Relaxed surfaces of MoN3W2 (P4mm)

Miller indices refer to the conventional cell with roughly a = 4.1 Å, c = 12.3 Å. A slab's termination, or an adsorbate's site, needn't be the most stable one. Unless it was free, the lattice is the bulk crystal's, which may come from another functional.

A (001) slab (3 Mo, 9 N and 6 W atoms), relaxed in r2SCAN with the first 9 atoms held:
18
Lattice="4.0984 0 0 0 4.0984 0 0 0 24.9731" pbc="T T F"
N 2.049 0 6.093
N 0 2.049 6.093
W 2.049 2.049 6.201
W 2.049 0 8.059
W 0 2.049 8.059
N 0 0 8.193
N 2.049 0 10.221
N 0 2.049 10.221
W 2.049 2.049 10.221
W 2.049 0 12.197
W 0 2.049 12.197
N 0 0 12.304
N 2.049 0 14.341
N 0 2.049 14.341
Mo 2.049 2.049 14.377
Mo 2.049 0 16.233
Mo 0 2.049 16.233
N 0 0 16.716

A (001) slab (3 Mo, 9 N and 6 W atoms), relaxed in r2SCAN with the first 9 atoms held:
18
Lattice="4.0984 0 0 0 4.0984 0 0 0 24.9731" pbc="T T F"
N 0 0 5.728
Mo 2.049 0 6.198
Mo 0 2.049 6.198
N 2.049 0 8.095
N 0 2.049 8.095
Mo 2.049 2.049 8.071
N 0 0 10.2
W 2.049 0 10.192
W 0 2.049 10.192
N 2.049 0 12.191
N 0 2.049 12.191
W 2.049 2.049 12.174
N 0 0 14.213
W 2.049 0 14.361
W 0 2.049 14.361
W 2.049 2.049 16.213
N 2.049 0 16.324
N 0 2.049 16.324

A (001) slab with O added as an adsorbate (12 Mo, 36 N, 1 O and 24 W atoms), relaxed in r2SCAN with the first 36 atoms held:
73
Lattice="8.1969 0 0 0 8.1969 0 0 0 24.9731" pbc="T T F"
N 2.049 0 6.093
N 6.148 0 6.093
N 0 2.049 6.093
N 4.098 2.049 6.093
N 2.049 4.098 6.093
N 6.148 4.098 6.093
N 0 6.148 6.093
N 4.098 6.148 6.093
W 2.049 2.049 6.201
W 6.148 2.049 6.201
W 2.049 6.148 6.201
W 6.148 6.148 6.201
W 2.049 0 8.059
W 6.148 0 8.059
W 0 2.049 8.059
W 4.098 2.049 8.059
W 2.049 4.098 8.059
W 6.148 4.098 8.059
W 0 6.148 8.059
W 4.098 6.148 8.059
N 0 0 8.193
N 4.098 0 8.193
N 0 4.098 8.193
N 4.098 4.098 8.193
N 2.049 0 10.221
N 6.148 0 10.221
N 0 2.049 10.221
W 2.049 2.049 10.221
N 4.098 2.049 10.221
W 6.148 2.049 10.221
N 2.049 4.098 10.221
N 6.148 4.098 10.221
N 0 6.148 10.221
W 2.049 6.148 10.221
N 4.098 6.148 10.221
W 6.148 6.148 10.221
W 2.049 0 12.203
W 6.148 0.01 12.195
W 4.109 2.049 12.195
W 8.187 2.049 12.195
W 2.049 4.098 12.203
W 6.148 4.088 12.195
W 0 6.148 12.204
W 4.099 6.148 12.204
N -0.001 0.001 12.295
N 4.099 0.001 12.295
N -0.001 4.098 12.294
N 4.099 4.098 12.294
N 2.049 0.005 14.348
N 0.002 2.048 14.332
N 4.096 2.048 14.332
N 2.049 4.092 14.347
N 6.148 4.099 14.332
Mo 2.049 6.146 14.313
N 4.104 6.146 14.348
N 8.192 6.146 14.348
N 6.148 8.193 14.333
Mo 2.049 2.049 14.352
Mo 6.148 2.047 14.389
Mo 6.148 6.146 14.351
Mo 0.049 2.046 16.224
Mo 4.05 2.046 16.224
Mo 6.148 4.146 16.224
Mo 2.049 4.172 16.244
Mo 0.078 6.146 16.245
Mo 4.02 6.146 16.245
Mo 2.049 8.115 16.246
Mo 6.148 8.147 16.224
N 4.117 0.016 16.696
N 8.178 0.016 16.696
N 4.116 4.078 16.696
N 8.179 4.078 16.696
O 2.049 6.156 17.312

A (001) slab with O added as an adsorbate (12 Mo, 36 N, 1 O and 24 W atoms), relaxed in r2SCAN with the first 36 atoms held:
73
Lattice="8.1969 0 0 0 8.1969 0 0 0 24.9731" pbc="T T F"
N 0 0 5.728
N 4.098 0 5.728
N 0 4.098 5.728
N 4.098 4.098 5.728
Mo 2.049 0 6.198
Mo 6.148 0 6.198
Mo 0 2.049 6.198
Mo 4.098 2.049 6.198
Mo 2.049 4.098 6.198
Mo 6.148 4.098 6.198
Mo 0 6.148 6.198
Mo 4.098 6.148 6.198
N 2.049 0 8.095
N 6.148 0 8.095
N 0 2.049 8.095
Mo 2.049 2.049 8.071
N 4.098 2.049 8.095
Mo 6.148 2.049 8.071
N 2.049 4.098 8.095
N 6.148 4.098 8.095
N 0 6.148 8.095
Mo 2.049 6.148 8.071
N 4.098 6.148 8.095
Mo 6.148 6.148 8.071
N 0 0 10.2
W 2.049 0 10.192
N 4.098 0 10.2
W 6.148 0 10.192
W 0 2.049 10.192
W 4.098 2.049 10.192
N 0 4.098 10.2
W 2.049 4.098 10.192
N 4.098 4.098 10.2
W 6.148 4.098 10.192
W 0 6.148 10.192
W 4.098 6.148 10.192
N 2.049 0.007 12.177
N 0.007 2.05 12.177
N 4.092 2.05 12.177
W 6.148 2.048 12.212
W 2.049 2.051 12.195
N 2.049 4.093 12.177
N 6.148 4.101 12.2
W 2.049 6.148 12.212
N 4.101 6.148 12.201
W 6.148 6.147 12.172
N 8.194 6.148 12.201
N 6.148 8.194 12.201
N 0.003 0.003 14.235
N 4.095 0.003 14.235
N 0.002 4.096 14.236
N 4.097 4.096 14.236
W 4.155 2.049 14.322
W 8.14 2.049 14.322
W 2.049 4.155 14.326
W 2.049 8.141 14.319
W 6.148 0.02 14.375
W 6.148 4.08 14.374
W 0.019 6.147 14.375
W 4.079 6.147 14.375
W 6.148 2.049 16.235
W 6.148 6.145 16.236
W 2.049 6.153 16.236
N 2.049 0.044 16.264
N 6.148 0.004 16.342
N 0.044 2.049 16.262
N 4.055 2.049 16.262
N 2.049 4.056 16.261
N 6.148 4.094 16.343
N 0.004 6.148 16.343
N 4.094 6.148 16.343
W 2.049 2.047 16.774
O 2.049 2.048 18.468
